Relaxed structures: Pm-3m KMgF3(100) on I41/a BaWO4(001)

2 cells of KMgF3(100) on 1 of BaWO4(001), with [01-1] along [100]; the film is strained by +0.4% and +0.4% in the plane and +0.0% along its normal. The learned potential PET-MAD placed the film on the substrate, for up to three pairs of terminations. DFT then relaxed up to 6 Å on each side of the interface, with the rest of the substrate held and the rest of the film rigid, and the same atoms of each slab alone.

The interface (6 Ba, 30 F, 10 K, 10 Mg, 24 O and 6 W atoms), relaxed in r2SCAN+rVV10:
86
Lattice="5.609 0 0 0 5.609 0 0 0 50.4" pbc="T T F"
O 4.385 2.014 6.513
O 1.208 3.602 6.513
Ba 2.805 5.607 7.433
W 5.605 2.802 7.518
O 0.81 1.493 8.452
O 4.795 4.106 8.463
O 3.533 1.507 9.588
O 2.076 4.098 9.587
Ba 0.001 0 10.575
W 2.805 2.803 10.577
O 1.509 2.088 11.574
O 4.1 3.521 11.574
O 4.1 0.717 12.714
O 1.509 4.892 12.714
W 2.804 0 13.714
Ba 0 2.804 13.714
O 2.088 1.295 14.714
O 3.521 4.314 14.714
O 4.892 1.295 15.854
O 0.717 4.314 15.854
W 0 0 16.854
Ba 2.804 2.804 16.854
O 1.295 0.717 17.854
O 4.314 4.892 17.854
O 4.314 2.088 18.994
O 1.295 3.521 18.994
Ba 2.796 0 19.981
W 5.606 2.813 19.995
O 0.757 1.545 20.996
O 4.887 4.121 20.976
O 3.648 1.593 22.001
O 2.012 4.115 22.149
W 2.85 2.808 23.038
Ba 5.591 0.039 23.158
O 1.696 1.913 24.044
O 4.103 3.572 24.036
F 0.14 5.512 25.738
F 2.953 5.541 25.924
Mg 1.566 1.37 26.117
Mg 4.3 4.063 26.118
F 0.113 2.704 26.227
F 2.922 2.728 26.386
F 1.474 1.169 28.069
K 4.336 1.313 28.077
K 1.516 4.124 28.077
F 4.386 4.266 28.07
F 0.123 2.719 30.024
F 2.927 2.719 29.999
Mg 1.522 1.305 30.054
Mg 4.333 4.132 30.054
F 0.123 5.524 30.108
F 2.927 5.523 30.075
F 1.525 1.317 32.034
K 4.33 1.317 32.034
K 1.525 4.121 32.034
F 4.33 4.121 32.034
Mg 1.525 1.317 34.009
F 0.123 2.719 34.009
F 2.927 2.719 34.009
Mg 4.33 4.121 34.009
F 0.123 5.524 34.009
F 2.927 5.524 34.009
F 1.525 1.317 35.984
K 4.33 1.317 35.984
K 1.525 4.121 35.984
F 4.33 4.121 35.984
Mg 1.525 1.317 37.958
F 0.123 2.719 37.958
F 2.927 2.719 37.958
Mg 4.33 4.121 37.958
F 0.123 5.524 37.958
F 2.927 5.524 37.958
F 1.524 1.318 39.94
K 4.327 1.315 39.928
K 1.522 4.12 39.928
F 4.329 4.122 39.94
Mg 1.523 1.317 41.928
F 0.123 2.72 41.912
F 2.927 2.719 41.911
Mg 4.328 4.122 41.928
F 0.123 5.524 41.911
F 2.927 5.525 41.912
K 4.33 1.319 43.823
K 1.526 4.124 43.823
F 1.523 1.319 43.903
F 4.327 4.123 43.903

The strained slab of Pm-3m KMgF3(100) alone (30 F, 10 K and 10 Mg atoms), relaxed in r2SCAN+rVV10:
50
Lattice="5.609 0 0 0 5.609 0 0 0 32" pbc="T T F"
F 0.117 2.722 7.068
F 2.921 2.724 7.07
F 0.117 5.528 7.07
F 2.922 5.527 7.068
Mg 1.521 1.321 7.178
Mg 4.325 4.125 7.178
F 1.52 1.32 9.112
K 4.326 1.321 9.055
K 1.521 4.126 9.055
F 4.324 4.125 9.112
Mg 1.522 1.319 11.088
F 0.118 2.721 11.08
F 2.923 2.721 11.081
Mg 4.326 4.124 11.088
F 0.118 5.526 11.081
F 2.923 5.525 11.08
F 1.521 1.319 13.064
K 4.326 1.319 13.064
K 1.521 4.124 13.064
F 4.326 4.124 13.064
Mg 1.521 1.319 15.039
F 0.119 2.722 15.039
F 2.924 2.722 15.039
Mg 4.326 4.124 15.039
F 0.119 5.526 15.039
F 2.924 5.526 15.039
F 1.521 1.319 17.013
K 4.326 1.319 17.013
K 1.521 4.124 17.013
F 4.326 4.124 17.013
Mg 1.521 1.319 18.988
F 0.119 2.722 18.988
F 2.924 2.722 18.988
Mg 4.326 4.124 18.988
F 0.119 5.526 18.988
F 2.924 5.526 18.988
F 1.52 1.321 20.969
K 4.323 1.318 20.957
K 1.519 4.122 20.957
F 4.325 4.125 20.969
F 0.119 2.723 22.942
F 2.923 2.722 22.941
F 0.119 5.526 22.941
F 2.923 5.528 22.942
Mg 1.519 1.32 22.958
Mg 4.324 4.125 22.958
F 1.519 1.321 24.932
K 4.326 1.322 24.853
K 1.522 4.126 24.853
F 4.324 4.126 24.932

The interface (6 Ba, 30 F, 10 K, 10 Mg, 24 O and 6 W atoms), relaxed in r2SCAN+rVV10:
86
Lattice="5.609 0 0 0 5.609 0 0 0 51.2" pbc="T T F"
O 4.385 2.014 6.831
O 1.208 3.602 6.83
W 5.605 2.802 7.836
Ba 2.805 5.607 7.751
O 0.81 1.493 8.77
O 4.795 4.106 8.781
O 3.533 1.507 9.906
O 2.076 4.098 9.905
Ba 0.001 0 10.893
W 2.805 2.803 10.894
O 1.509 2.088 11.892
O 4.1 3.521 11.892
O 4.1 0.717 13.032
O 1.509 4.892 13.032
W 2.804 0 14.032
Ba 0 2.804 14.032
O 2.088 1.295 15.032
O 3.521 4.314 15.032
O 4.892 1.295 16.172
O 0.717 4.314 16.172
W 0 0 17.172
Ba 2.804 2.804 17.172
O 1.295 0.717 18.172
O 4.314 4.892 18.172
O 4.314 2.088 19.312
O 1.295 3.521 19.312
W 5.599 2.829 20.317
Ba 2.782 5.605 20.289
O 0.793 1.605 21.344
O 4.943 4.189 21.278
O 3.701 1.679 22.121
O 2.123 4.254 22.645
W 2.988 2.818 23.301
Ba 0.003 0.141 23.503
O 4.39 3.38 24.227
O 1.927 1.812 24.302
F 5.397 0.459 26.365
F 2.545 3.501 26.544
K 2.606 0.572 26.597
K 5.443 3.299 26.601
Mg 5.398 0.541 28.445
F 4.004 1.951 28.439
F 1.193 1.939 28.462
Mg 2.594 3.376 28.464
F 1.18 4.772 28.532
F 4.008 4.768 28.514
F 5.389 0.578 30.45
K 2.592 0.559 30.463
F 2.596 3.343 30.45
K 5.396 3.359 30.463
Mg 5.395 0.558 32.432
F 1.188 1.96 32.432
F 3.993 1.96 32.432
Mg 2.591 3.362 32.432
F 1.188 4.764 32.432
F 3.993 4.764 32.432
K 2.591 0.558 34.407
F 5.395 0.558 34.407
F 2.591 3.362 34.407
K 5.395 3.362 34.407
Mg 5.395 0.558 36.382
F 1.188 1.96 36.382
F 3.993 1.96 36.382
Mg 2.591 3.362 36.382
F 1.188 4.764 36.382
F 3.993 4.764 36.382
K 2.591 0.558 38.356
F 5.395 0.558 38.356
F 2.591 3.362 38.356
K 5.395 3.362 38.356
Mg 5.397 0.558 40.331
F 1.188 1.96 40.34
F 3.992 1.958 40.341
Mg 2.592 3.362 40.331
F 1.188 4.763 40.341
F 3.992 4.764 40.34
F 5.394 0.558 42.309
F 2.59 3.363 42.309
K 2.59 0.559 42.367
K 5.394 3.363 42.367
Mg 5.393 0.558 44.244
Mg 2.588 3.362 44.244
F 1.185 1.96 44.355
F 3.99 1.96 44.356
F 1.186 4.765 44.356
F 3.989 4.765 44.355

The strained slab of Pm-3m KMgF3(100) alone (30 F, 10 K and 10 Mg atoms), relaxed in r2SCAN+rVV10:
50
Lattice="5.609 0 0 0 5.609 0 0 0 32" pbc="T T F"
K 2.583 0.559 7.147
F 5.386 0.558 7.067
F 2.582 3.363 7.067
K 5.387 3.363 7.146
Mg 5.387 0.558 9.035
Mg 2.582 3.363 9.035
F 1.18 1.96 9.059
F 3.984 1.96 9.059
F 1.18 4.765 9.059
F 3.984 4.765 9.059
K 2.583 0.558 11.04
F 5.387 0.558 11.028
F 2.582 3.362 11.028
K 5.387 3.363 11.04
Mg 5.387 0.557 13.011
F 1.181 1.96 13.011
F 3.985 1.96 13.011
Mg 2.583 3.362 13.011
F 1.181 4.764 13.011
F 3.985 4.764 13.011
K 2.583 0.557 14.986
F 5.387 0.557 14.986
F 2.583 3.362 14.986
K 5.387 3.362 14.986
Mg 5.387 0.557 16.96
F 1.181 1.96 16.96
F 3.985 1.96 16.96
Mg 2.583 3.362 16.96
F 1.181 4.764 16.96
F 3.985 4.764 16.96
K 2.583 0.557 18.935
F 5.387 0.557 18.935
F 2.583 3.362 18.935
K 5.387 3.362 18.935
Mg 5.389 0.558 20.91
F 1.18 1.96 20.919
F 3.984 1.958 20.92
Mg 2.585 3.362 20.91
F 1.18 4.763 20.92
F 3.985 4.764 20.919
K 2.582 0.558 22.946
F 5.386 0.558 22.888
F 2.582 3.363 22.888
K 5.386 3.363 22.946
Mg 5.385 0.558 24.822
Mg 2.58 3.362 24.822
F 1.177 1.96 24.933
F 3.982 1.96 24.935
F 1.178 4.764 24.935
F 3.981 4.765 24.933
